Relaxed surfaces of ThMo4Ge2 (Pnnm)

Miller indices refer to the conventional cell with roughly a = 7.1 Å, b = 8.0 Å, c = 4.4 Å. A slab's termination, or an adsorbate's site, needn't be the most stable one. Unless it was free, the lattice is the bulk crystal's, which may come from another functional.

A (110) slab (8 Ge, 16 Mo and 4 Th atoms), relaxed in RPBE with the first 18 atoms held:
28
Lattice="4.4778 0 0 0 10.8515 0 0 0 25.4616" pbc="T T F"
Mo 2.239 7.234 7.045
Mo 2.239 1.675 7.108
Ge 2.239 4.369 7.098
Ge 2.239 9.893 7.465
Mo 0 2.823 7.799
Mo 0 5.643 7.864
Mo 0 8.244 8.117
Mo 0 0.288 8.417
Mo 2.239 6.224 9.186
Mo 2.239 1.299 9.49
Ge 0 6.847 10.359
Th 0 3.678 10.703
Th 2.239 9.103 10.703
Ge 0 0.508 11.047
Mo 2.239 6.057 11.915
Mo 2.239 1.163 12.246
Mo 0 7.175 12.936
Ge 2.239 3.654 12.985
Mo 0 9.899 13.255
Mo 0 2.013 13.508
Mo 0 4.702 13.835
Ge 2.239 8.255 13.779
Mo 2.239 10.759 14.418
Mo 2.239 5.853 14.807
Ge 0 0.478 15.703
Th 2.239 2.807 15.886
Th 0 7.972 15.866
Ge 0 4.98 16.423

A (110) slab (8 Ge, 16 Mo and 4 Th atoms), relaxed in RPBE with the first 18 atoms held:
28
Lattice="4.4778 0 0 0 10.8515 0 0 0 25.4616" pbc="T T F"
Ge 0 4.978 6.542
Th 2.239 2.8 7.08
Th 0 7.973 7.1
Ge 0 0.463 7.251
Mo 2.239 5.849 8.159
Mo 2.239 10.756 8.541
Mo 0 4.699 9.128
Ge 2.239 8.257 9.185
Mo 0 1.99 9.447
Mo 0 9.917 9.716
Ge 2.239 3.654 9.977
Mo 0 7.175 10.025
Mo 2.239 1.163 10.716
Mo 2.239 6.057 11.047
Ge 0 0.508 11.915
Th 0 3.678 12.259
Th 2.239 9.103 12.259
Ge 0 6.847 12.603
Mo 2.239 1.326 13.532
Mo 2.239 6.23 13.777
Mo 0 0.304 14.561
Mo 0 8.256 14.841
Mo 0 5.655 15.1
Mo 0 2.844 15.185
Ge 2.239 9.912 15.502
Mo 2.239 1.703 15.895
Ge 2.239 4.391 15.879
Mo 2.239 7.256 15.914

A (110) slab with N added as an adsorbate (16 Ge, 32 Mo, 1 N and 8 Th atoms), relaxed in RPBE with the first 36 atoms held:
57
Lattice="8.9556 0 0 0 10.8515 0 0 0 25.4616" pbc="T T F"
Mo 2.239 7.234 7.045
Mo 6.717 7.234 7.045
Mo 2.239 1.675 7.108
Mo 6.717 1.675 7.108
Ge 2.239 4.369 7.098
Ge 6.717 4.369 7.098
Ge 2.239 9.893 7.465
Ge 6.717 9.893 7.465
Mo 0 2.823 7.799
Mo 4.478 2.823 7.799
Mo 0 5.643 7.864
Mo 4.478 5.643 7.864
Mo 0 8.244 8.117
Mo 4.478 8.244 8.117
Mo 0 0.288 8.417
Mo 4.478 0.288 8.417
Mo 2.239 6.224 9.186
Mo 6.717 6.224 9.186
Mo 2.239 1.299 9.49
Mo 6.717 1.299 9.49
Ge 0 6.847 10.359
Ge 4.478 6.847 10.359
Th 0 3.678 10.703
Th 4.478 3.678 10.703
Th 2.239 9.103 10.703
Th 6.717 9.103 10.703
Ge 0 0.508 11.047
Ge 4.478 0.508 11.047
Mo 2.239 6.057 11.915
Mo 6.717 6.057 11.915
Mo 2.239 1.163 12.246
Mo 6.717 1.163 12.246
Mo 0 7.175 12.936
Mo 4.478 7.175 12.936
Ge 2.239 3.654 12.985
Ge 6.717 3.654 12.985
Mo 4.485 9.878 13.246
Mo 8.948 9.878 13.246
Mo 0.003 2.005 13.499
Mo 4.475 2.005 13.499
Ge 2.239 8.25 13.642
Mo 0.008 4.7 13.833
Mo 4.47 4.7 13.833
Ge 6.717 8.212 13.894
Mo 2.239 10.747 14.385
Mo 6.717 10.745 14.398
Mo 6.717 5.77 14.8
Mo 2.239 5.865 14.878
Ge 0.012 0.477 15.688
Ge 4.466 0.477 15.688
Th 6.717 2.723 15.862
Th 2.239 2.786 15.874
Th 0.177 7.979 16.018
Th 4.301 7.978 16.018
Ge 4.561 4.913 16.405
Ge 8.873 4.913 16.405
N 2.239 7.41 16.436
